Relaxed surfaces of Be2Cl3F (I41/acd)

Miller indices refer to the conventional cell with roughly a = 11.3 Å, c = 16.4 Å. A slab's termination, or an adsorbate's site, needn't be the most stable one. Unless it was free, the lattice is the bulk crystal's, which may come from another functional.

A (101) slab (32 Be, 48 Cl and 16 F atoms), relaxed in PBEsol:
96
Lattice="11.5269 0 0 -5.7635 10.0071 0 0 0 34.0204" pbc="T T F"
Be 2.854 8.398 7.27
Cl 1.32 9.568 7.327
Cl 2.606 6.489 7.399
Cl 4.631 9.143 7.371
Be 1.306 9.597 9.45
Be 2.59 6.538 9.522
Be 4.595 9.182 9.493
Cl 1.043 2.526 9.749
Cl 4.356 2.952 9.706
Cl -2.694 9.878 9.679
F 5.909 0.485 9.844
F -2.906 5.047 9.922
F -5.595 9.757 9.922
F 2.401 5.101 9.969
Cl 8.832 0.366 10.061
Cl 4.365 7.28 10.137
Cl 1.038 7.703 10.091
Be 1.348 0.639 10.442
Be 4.56 1.052 10.4
Be 2.594 3.628 10.467
Be -2.9 5.055 11.349
Cl 8.396 3.132 12.146
Cl -1.108 5.816 12.122
Cl 7.077 6.226 12.135
Cl 4.647 1.01 12.407
Cl 1.343 0.566 12.45
Cl 2.609 3.649 12.476
Be 2.876 1.733 13.105
Be 8.428 3.189 14.148
Be -1.153 5.821 14.125
Be 7.121 6.192 14.138
Cl 3.096 6.499 14.467
Cl 1.114 9.181 14.469
Cl 4.429 9.554 14.485
F 2.901 1.712 14.635
F 8.262 1.739 14.692
F 0.189 6.409 14.656
F 5.955 7.07 14.681
Cl -2.663 6.981 14.839
Cl -1.337 3.926 14.851
Cl 6.882 4.307 14.864
Be 8.43 0.291 15.18
Be 1.348 7.282 15.163
Be 4.619 7.645 15.177
Be 2.895 1.708 16.191
Cl 1.127 2.47 16.813
Cl 4.437 2.851 16.828
Cl -2.648 9.803 16.811
Cl 8.412 0.302 17.209
Cl 1.326 7.253 17.192
Cl 4.637 7.635 17.207
Be 2.869 8.397 17.83
Be 1.145 2.459 18.843
Be -2.666 9.814 18.84
Be 4.416 2.823 18.858
Cl 8.427 3.124 19.181
Cl -1.118 5.798 19.156
Cl 7.1 6.179 19.17
F -0.191 3.034 19.339
F -2.499 8.366 19.328
F 5.575 3.696 19.364
F 2.863 8.392 19.386
Cl 1.335 0.551 19.535
Cl 4.649 0.923 19.552
Cl 2.667 3.606 19.554
Be -1.358 3.912 19.883
Be 6.916 4.284 19.895
Be -2.664 6.915 19.873
Be 2.887 8.371 20.916
Cl 3.155 6.455 21.544
Cl 1.116 9.095 21.613
Cl 4.42 9.539 21.57
Cl -1.314 3.879 21.885
Cl 6.871 4.288 21.898
Cl -2.633 6.973 21.874
Be -2.863 5.05 22.672
Be 3.169 6.477 23.554
Be 1.204 9.053 23.62
Be 4.415 9.466 23.578
Cl 4.725 2.402 23.93
Cl 1.398 2.825 23.884
Cl -3.069 9.739 23.96
F -0.169 0.348 24.098
F 3.362 5.004 24.051
F -2.857 5.058 24.098
F -0.145 9.62 24.176
Cl 8.458 0.227 24.341
Cl 1.407 7.153 24.315
Cl 4.72 7.579 24.271
Be 1.168 0.922 24.527
Be 3.173 3.566 24.499
Be 4.457 0.507 24.571
Cl 1.133 0.962 26.65
Cl 3.157 3.615 26.621
Cl 4.443 0.537 26.694
Be 2.91 1.707 26.751

A (110) slab (32 Be, 48 Cl and 16 F atoms), relaxed in PBEsol with the first 44 atoms held:
96
Lattice="11.5481 0 0 -0.0423 11.548 0 0 0 29.8415" pbc="T T F"
Cl 4.105 1.227 11.078
Cl 1.627 10.321 11.078
Be 5.835 4.596 11.884
Be 11.444 6.952 11.884
Be 5.849 1.336 12.107
Be 11.431 10.212 12.107
Cl 11.371 2.725 12.574
Cl 5.909 8.823 12.574
F 11.384 5.631 12.681
F 5.896 5.917 12.681
F 5.917 0.143 13.085
F 11.363 11.405 13.085
Cl 5.93 3.049 13.192
Cl 11.35 8.499 13.192
Be 11.452 4.438 13.659
Be 5.828 7.11 13.659
Be 11.466 1.178 13.882
Be 5.814 10.37 13.882
Cl 1.648 4.547 14.688
Cl 4.084 7.001 14.688
Cl 1.66 1.223 14.921
Cl 9.867 4.551 14.921
Cl 7.413 6.997 14.921
Cl 4.072 10.325 14.921
Cl 9.884 1.223 15.153
Cl 7.396 10.326 15.153
Be 1.698 2.965 15.96
Be 4.034 8.583 15.96
Be 9.986 2.967 16.182
Be 7.294 8.581 16.182
Cl 5.925 3.054 16.65
Cl 11.355 8.494 16.65
F 3.019 3.03 16.756
F 2.712 8.518 16.756
F 8.793 3.03 17.161
F 8.487 8.518 17.161
Cl 0.151 3.054 17.267
Cl 5.581 8.494 17.267
Be 4.212 2.967 17.735
Be 1.52 8.581 17.735
Be 7.472 2.965 17.957
Be 9.808 8.583 17.957
Cl 4.11 1.223 18.764
Cl 1.622 10.326 18.764
Cl 3.962 9.01 6.335
Cl 9.663 5.136 7.311
Cl 1.87 5.082 7.461
Be 9.788 3.53 8.182
Be 4.335 8.823 8.155
Be 1.622 3.506 8.353
Cl 5.637 2.714 8.489
Cl 0.048 8.816 8.527
Cl 5.796 7.242 8.6
Cl 11.45 2.514 8.654
F 8.594 2.743 8.703
Be 6.971 8.757 8.776
Cl 5.828 10.306 8.841
F 8.481 8.765 8.854
F 2.733 2.72 9.034
F 3.107 8.774 9.132
Be 7.322 2.814 9.606
Be 9.886 8.719 9.637
Be 4.091 2.804 9.799
Be 1.705 8.73 9.784
Cl 7.426 4.556 10.63
Cl 9.821 6.986 10.671
Cl 4.106 4.548 10.832
Cl 1.616 6.986 10.838
Cl 7.454 1.243 10.879
Cl 9.819 10.329 10.875
Cl 7.431 1.236 19.009
Cl 4.113 4.572 18.962
Cl 1.643 6.97 18.966
Cl 9.836 10.303 19.003
Cl 7.427 4.556 19.212
Cl 9.848 6.959 19.17
Be 5.687 1.214 20.043
Be 0.031 10.398 20.058
Be 5.685 4.445 20.236
Be 0.032 7.031 20.205
F 0.112 0.252 20.71
F 5.566 11.404 20.807
Cl 1.634 2.979 21.001
F 0.083 5.627 20.988
Be 0.081 4.116 21.065
F 5.609 5.717 21.139
Cl 10.118 2.935 21.241
Cl 5.369 8.572 21.187
Cl 0.123 8.741 21.315
Cl 5.591 2.76 21.353
Be 6.356 10.296 21.488
Be 0.156 1.48 21.687
Be 6.392 6.914 21.659
Cl 7.931 10.55 22.38
Cl 7.998 6.795 22.53
Cl 0.345 1.108 23.506

A (103) slab (48 Be, 72 Cl and 24 F atoms), relaxed in PBEsol with the first 86 atoms held:
144
Lattice="11.5269 0 0 -5.7635 19.128 0 0 0 30.8465" pbc="T T F"
Be 4.508 15.145 10.989
Cl -2.882 15.534 11.443
Be 8.803 4.588 11.458
Cl -1.387 11.233 11.565
F 0 15.926 11.603
F 3.168 6.104 11.726
F 8.931 6.104 11.726
Cl 6.822 10.933 11.7
Cl 6.822 1.274 11.752
F 5.763 15.409 11.848
Cl 10.14 0.974 11.887
Be 8.803 7.619 11.993
Cl 2.882 15.801 12.009
Be -1.255 16.19 12.463
Be -4.508 15.906 12.598
Cl 2.882 3.365 12.676
Be 8.488 1.648 12.849
Cl -1.387 18.189 12.792
Cl -4.705 17.895 12.938
Cl -1.058 8.231 12.978
Be 3.039 5.349 13.067
Cl 7.15 7.936 13.125
Cl 8.645 3.633 13.241
Be -1.255 10.219 13.319
Be 7.019 9.935 13.454
Cl 2.882 10.324 13.908
Be -3.039 18.507 13.923
Cl 1.387 6.023 14.03
F 0 10.717 14.068
F 2.596 0.894 14.191
F 8.359 0.894 14.191
Cl 4.705 5.723 14.165
Cl -1.058 15.193 14.217
F 5.763 10.199 14.313
Cl -4.376 14.893 14.351
Be 2.724 2.409 14.458
Cl -2.882 10.592 14.474
Be 1.255 10.981 14.928
Be 4.508 10.696 15.063
Cl 2.882 17.283 15.14
Cl 1.387 12.979 15.257
Be -2.724 15.566 15.314
Cl 1.058 3.021 15.443
Cl 4.705 12.685 15.403
Be 8.488 0.14 15.532
Cl 4.376 2.726 15.59
Cl -2.882 17.551 15.706
Be 1.255 5.01 15.784
Be 4.508 4.725 15.919
Cl 8.645 5.114 16.373
Be 3.039 13.297 16.388
Cl 10.14 0.813 16.495
F 0 5.507 16.533
Cl 6.822 0.513 16.63
Cl 1.058 9.983 16.682
F -2.596 14.812 16.656
F 3.168 14.812 16.656
F 5.763 4.989 16.778
Cl 4.376 9.683 16.816
Cl 2.882 5.382 16.939
Be 3.039 16.327 16.923
Be -1.255 5.771 17.393
Be 7.019 5.486 17.527
Cl -2.882 12.073 17.605
Cl -1.387 7.77 17.722
Be 2.724 10.356 17.779
Cl 6.822 7.475 17.868
Cl 4.705 16.939 17.908
Be -2.724 14.058 17.997
Cl 1.387 16.645 18.055
Cl 2.882 12.341 18.171
Be 4.508 18.928 18.249
Be 1.255 18.643 18.384
Cl -2.882 19.033 18.838
Be 8.488 8.087 18.853
F 0 0.297 18.998
Cl -4.376 14.732 18.96
Cl -1.058 4.773 19.147
F 2.596 9.602 19.121
F 8.359 9.602 19.121
Cl -1.058 14.432 19.095
F 0 18.908 19.243
Cl 7.15 4.473 19.281
Cl 8.645 0.172 19.403
Be -3.039 11.118 19.388
Be 1.255 0.561 19.858
Cl 1.129 0.059 7.132
Cl 3.119 9.24 7.266
Cl 2.883 13.695 7.742
Be 1.218 1.238 8.537
Be 2.998 15.449 8.543
Cl 8.637 1.621 8.976
Cl 2.81 2.373 9.012
Be 2.95 9.803 8.994
Cl -1.4 18.502 9.016
Be 4.428 1.214 9.053
Cl 1.789 6.116 9.093
Cl 1.394 16.388 9.058
F 5.697 2.032 9.198
F -3.17 11.3 9.23
Cl 4.7 16.131 9.175
F 0.041 1.557 9.434
F 2.621 11.241 9.397
Be 2.723 12.754 9.606
Be 7.016 2.293 10.009
Be 10.262 2.023 10.147
Cl 8.648 8.529 10.216
Cl 7.133 4.281 10.324
Cl -1.063 3.998 10.462
Be 2.728 6.855 10.484
Be -3.048 10.595 10.458
Cl 1.057 13.418 10.531
Cl 3.284 8.759 10.666
Cl 4.393 13.159 10.655
Be 1.236 15.394 10.892
Be 4.527 0.311 19.955
Cl 1.37 2.547 20.192
Cl 2.48 6.947 20.181
Cl 4.706 2.288 20.316
Be 8.811 5.111 20.389
Be 3.035 8.851 20.363
Cl 6.826 11.708 20.384
Cl -1.369 11.425 20.523
Cl 8.642 7.177 20.63
Be 7.028 13.683 20.699
Be -1.253 13.413 20.837
Be 3.041 2.952 21.24
F 3.142 4.464 21.449
F 5.722 14.149 21.412
F 8.933 4.406 21.617
F 0.067 13.674 21.648
Cl -4.7 18.703 21.671
Cl 3.974 9.59 21.754
Cl 2.953 13.332 21.835
Be 1.335 14.492 21.794
Cl 1.4 16.332 21.83
Cl -1.394 18.446 21.788
Be 2.813 5.903 21.853
Cl -2.873 14.085 21.87
Be 2.766 0.257 22.304
Be 4.546 14.468 22.31
Cl 2.88 2.011 23.105
Cl 2.644 6.465 23.581
Cl 4.634 15.647 23.714

A (103) slab (80 Be, 120 Cl and 40 F atoms), relaxed in PBEsol with the first 86 atoms held:
240
Lattice="11.5269 0 0 -5.7635 19.128 0 0 0 40.7062" pbc="T T F"
Be 4.508 4.725 15.919
Cl 8.645 5.114 16.373
Be 3.039 13.297 16.388
Cl 10.14 0.813 16.495
F 0 5.507 16.533
Cl 6.822 0.513 16.63
Cl 1.058 9.983 16.682
F -2.596 14.812 16.656
F 3.168 14.812 16.656
F 5.763 4.989 16.778
Cl 4.376 9.683 16.816
Cl 2.882 5.382 16.939
Be 3.039 16.327 16.923
Be -1.255 5.771 17.393
Be 7.019 5.486 17.527
Cl -2.882 12.073 17.605
Cl -1.387 7.77 17.722
Be 2.724 10.356 17.779
Cl 6.822 7.475 17.868
Cl 4.705 16.939 17.908
Be -2.724 14.058 17.997
Cl 1.387 16.645 18.055
Cl 2.882 12.341 18.171
Be 4.508 18.928 18.249
Be 1.255 18.643 18.384
Cl -2.882 19.033 18.838
Be 8.488 8.087 18.853
F 0 0.297 18.998
Cl -4.376 14.732 18.96
Cl -1.058 4.773 19.147
F 2.596 9.602 19.121
F 8.359 9.602 19.121
Cl -1.058 14.432 19.095
F 0 18.908 19.243
Cl 7.15 4.473 19.281
Cl 8.645 0.172 19.403
Be -3.039 11.118 19.388
Be 1.255 0.561 19.858
Be 4.508 0.277 19.992
Cl 2.882 6.864 20.07
Cl 1.387 2.56 20.186
Be 8.803 5.147 20.244
Cl 4.705 2.266 20.333
Cl 6.822 11.729 20.373
Be 2.724 8.848 20.462
Cl -1.387 11.435 20.52
Cl 8.645 7.131 20.636
Be 7.019 13.718 20.714
Be -1.255 13.434 20.848
Be 3.039 2.877 21.318
Cl 2.882 13.823 21.303
Cl 4.376 9.522 21.425
F 5.763 14.215 21.463
F 3.168 4.393 21.586
F 8.931 4.393 21.586
Cl 1.058 9.222 21.56
Cl -4.705 18.691 21.612
F 0 13.698 21.708
Cl -1.387 18.391 21.746
Be 3.039 5.908 21.853
Cl -2.882 14.09 21.868
Be 4.508 14.479 22.323
Cl 8.645 1.654 22.535
Be 1.255 14.195 22.457
Cl 4.376 16.478 22.651
Be -3.039 19.065 22.709
Cl 4.705 6.52 22.838
Cl 1.058 16.184 22.798
Be 8.803 3.638 22.927
Cl 1.387 6.225 22.985
Cl 2.882 1.921 23.101
Be 4.508 8.508 23.179
Be 1.255 8.224 23.313
Cl 8.645 8.613 23.768
Be 2.724 16.795 23.783
Cl 7.15 4.312 23.89
F 5.763 9.005 23.928
Cl -1.058 4.012 24.024
Cl 4.705 13.482 24.076
F -3.168 18.311 24.05
F 2.596 18.311 24.05
F 0 8.488 24.173
Cl 1.387 13.182 24.211
Be 8.488 0.698 24.318
Cl 2.882 8.881 24.333
Be 7.019 9.27 24.788
Cl -4.633 18.736 7.549
Cl 2.781 9.543 7.604
Cl 2.823 13.073 8.129
Be 2.988 14.931 8.61
Be 1.199 1.064 8.658
Cl 8.616 1.696 8.953
Cl 2.811 2.216 9.016
Cl 4.724 15.681 9.033
Cl 1.406 15.98 8.994
Cl -1.176 18.438 8.994
Be 4.497 1.142 9.053
F 5.688 2.066 9.212
F -3.15 11.273 9.263
F 0.009 1.649 9.382
Be 2.771 9.559 9.472
Be 7.007 2.322 10.022
Be 10.235 2.082 10.124
Be 2.733 12.452 10.119
Cl 8.633 8.494 10.242
F 2.617 10.942 10.199
Cl 7.09 4.309 10.374
Cl 1.343 8.238 10.405
Cl 4.451 8.564 10.405
Cl -1.103 4.059 10.478
Be -3.027 10.568 10.487
Be 2.995 7.485 10.998
Cl 1.132 13.339 11.005
Be 4.616 15.043 11.018
Be 1.327 15.34 10.981
Cl 4.429 13.046 11.057
Cl -2.74 15.554 11.399
Be 8.757 4.619 11.504
Cl -1.34 11.15 11.576
Cl 6.837 1.267 11.742
F 5.906 15.452 11.722
F 0.126 15.996 11.66
Cl 10.147 1.012 11.846
F 8.884 6.095 11.832
F 3.137 6.211 11.772
Cl 6.868 10.93 11.754
Cl 3.032 15.96 11.897
Be 8.771 7.637 12.026
Be -4.378 15.913 12.526
Be -1.174 16.225 12.482
Cl 2.883 3.407 12.639
Cl -1.314 18.219 12.847
Be 8.497 1.647 12.852
Cl -4.623 17.903 12.868
Be 3.029 5.376 13.105
Cl -1.102 8.192 13.078
Cl 7.137 7.948 13.196
Cl 8.631 3.613 13.267
Be -1.252 10.206 13.321
Be 7.048 9.962 13.474
Cl 2.906 10.309 13.892
Be -3.001 18.518 13.92
Cl 1.377 6.037 14.043
F 0.022 10.687 14.076
F 2.608 0.913 14.158
F 8.376 0.868 14.177
Cl 4.702 5.739 14.169
Cl -1.008 15.225 14.241
Cl -4.317 14.894 14.278
Be 2.73 2.425 14.431
F 5.792 10.217 14.358
Cl -2.852 10.6 14.516
Be 1.266 10.962 14.918
Be 4.529 10.702 15.065
Cl 2.881 17.277 15.138
Cl 1.401 12.967 15.245
Be -2.702 15.567 15.309
Cl 1.064 3.027 15.416
Cl 4.708 12.695 15.407
Be 8.49 0.133 15.533
Cl 4.384 2.734 15.556
Cl -2.902 17.556 15.701
Be 1.254 5.012 15.793
Be -1.254 8.983 24.913
Cl -2.861 15.567 25.005
Cl 7.143 11.261 25.15
Be 3.037 13.862 25.174
Cl 6.819 1.299 25.299
Cl -1.064 10.968 25.29
Be -3.062 17.556 25.397
Cl 10.126 1.028 25.461
Be 6.998 3.293 25.641
Cl 2.883 15.845 25.568
Be 10.261 3.033 25.789
Cl 2.852 3.395 26.19
F 5.735 3.778 26.348
Be -2.73 11.57 26.275
Cl -1.446 18.229 26.428
Cl 6.825 8.256 26.537
F -2.608 13.082 26.548
F 3.151 13.127 26.529
Cl -4.755 17.898 26.465
F -0.022 3.308 26.63
Cl -1.377 7.958 26.663
Cl 8.621 3.686 26.814
Be -2.762 14.605 26.787
Be 4.479 4.033 27.232
Be 1.252 3.789 27.386
Cl 2.896 10.382 27.44
Cl 4.39 6.047 27.51
Cl 1.102 5.803 27.628
Be 8.498 8.619 27.601
Cl -1.14 15.22 27.839
Be 3.03 12.348 27.854
Cl -4.45 14.904 27.859
Cl -2.883 10.588 28.067
Be -4.59 16.898 28.224
Be -1.386 17.209 28.181
Be 2.756 6.358 28.68
Cl 2.731 17.163 28.809
F 8.39 7.784 28.934
F 2.643 7.9 28.874
Cl 1.38 12.983 28.861
Cl 4.659 3.064 28.952
Cl 4.689 12.728 28.965
F 5.638 17.127 29.046
F -0.142 17.671 28.984
Cl 1.34 2.845 29.13
Be 2.77 9.376 29.202
Cl -3.023 17.569 29.307
Cl 7.098 0.949 29.649
Cl 10.395 0.656 29.701
Be 8.532 6.51 29.708
Be 4.437 17.782 29.725
Be 1.147 18.08 29.688
Be 3.027 3.427 30.219
Cl 1.103 9.936 30.228
Cl 7.076 5.431 30.302
Cl -1.343 5.757 30.301
Cl 4.437 9.685 30.332
F 8.91 3.053 30.507
Cl 2.893 5.501 30.464
Be 8.794 1.542 30.587
Be 1.292 11.913 30.582
Be 4.52 11.673 30.684
Be 8.755 4.435 31.234
F -0.009 12.345 31.324
F 3.15 2.722 31.443
F 5.839 11.929 31.495
Cl -2.811 11.779 31.691
Be 7.03 12.853 31.653
Cl 6.94 14.685 31.712
Cl 4.357 17.143 31.712
Cl 1.039 17.442 31.674
Cl 2.911 12.299 31.753
Be -1.199 12.931 32.048
Be 2.775 18.192 32.096
Cl 8.704 0.922 32.578
Cl 8.746 4.452 33.102
Cl -1.13 14.387 33.157

A (112) slab (32 Be, 48 Cl and 16 F atoms), relaxed in PBEsol:
96
Lattice="11.5481 0 0 0 16.3015 0 0 0 24.8013" pbc="T T F"
F 11.5 3.517 7.151
F 5.726 12.784 7.151
Cl 7.487 1.744 7.847
Cl 4.142 1.757 7.848
Cl 9.916 14.545 7.848
Cl 1.713 14.557 7.847
Cl 1.694 5.772 7.941
Cl 9.863 5.845 7.945
Cl 4.089 10.457 7.945
Cl 7.468 10.53 7.941
Be 5.818 2.684 8.138
Be 11.526 4.588 8.089
Be 5.752 11.714 8.089
Be 0.044 13.617 8.138
Cl 5.824 4.371 9.063
Cl 5.838 7.867 9.129
Cl 0.064 8.434 9.129
Cl 0.049 11.931 9.063
F 2.947 8.086 9.216
F 8.721 8.216 9.216
Be 1.68 7.207 9.338
Be 9.944 7.278 9.341
Be 4.17 9.024 9.341
Be 7.454 9.094 9.338
Be 4.168 0.897 9.744
Be 7.451 0.883 9.741
Be 1.677 15.418 9.741
Be 9.942 15.405 9.744
F 2.919 0.012 9.879
Cl 0.031 0.274 9.919
Cl 5.805 16.028 9.919
F 8.693 16.289 9.879
Cl 11.509 3.787 10.056
Cl 5.735 12.514 10.056
Be 5.819 3.514 10.969
Be 0.045 12.787 10.969
Cl 7.484 2.345 11.134
Cl 4.142 2.36 11.136
Cl 9.916 13.942 11.136
Cl 1.71 13.956 11.134
Cl 1.68 6.393 11.217
Cl 9.915 6.467 11.221
Cl 4.141 9.834 11.221
Cl 7.454 9.908 11.217
Be 11.546 5.281 11.37
Be 5.772 11.02 11.37
F 5.826 4.634 11.978
F 0.052 11.667 11.978
F 11.538 4.634 12.823
F 5.764 11.667 12.823
Be 5.818 5.281 13.432
Be 0.044 11.02 13.432
Cl 4.136 6.393 13.585
Cl 7.449 6.467 13.58
Cl 1.675 9.834 13.58
Cl 9.911 9.908 13.585
Cl 9.88 2.345 13.667
Cl 1.674 2.36 13.665
Cl 7.448 13.942 13.665
Cl 4.106 13.956 13.667
Be 11.546 3.514 13.833
Be 5.771 12.787 13.833
Cl 5.855 3.787 14.746
Cl 0.081 12.514 14.746
F 2.898 0.012 14.922
Cl 5.786 0.274 14.883
Cl 0.012 16.028 14.883
F 8.672 16.289 14.922
Be 1.648 0.897 15.058
Be 9.914 0.883 15.06
Be 4.14 15.418 15.06
Be 7.422 15.405 15.058
Be 4.137 7.207 15.464
Be 7.42 7.278 15.461
Be 1.646 9.024 15.461
Be 9.911 9.094 15.464
F 2.87 8.086 15.586
F 8.644 8.216 15.586
Cl 11.541 4.371 15.738
Cl 11.526 7.867 15.673
Cl 5.752 8.434 15.673
Cl 5.767 11.931 15.738
Be 11.546 2.684 16.664
Be 5.839 4.588 16.712
Be 0.065 11.714 16.712
Be 5.772 13.617 16.664
Cl 4.122 5.772 16.86
Cl 7.502 5.845 16.856
Cl 1.728 10.457 16.856
Cl 9.896 10.53 16.86
Cl 9.878 1.744 16.954
Cl 1.675 1.757 16.953
Cl 7.449 14.545 16.953
Cl 4.104 14.557 16.954
F 5.864 3.517 17.651
F 0.09 12.784 17.651
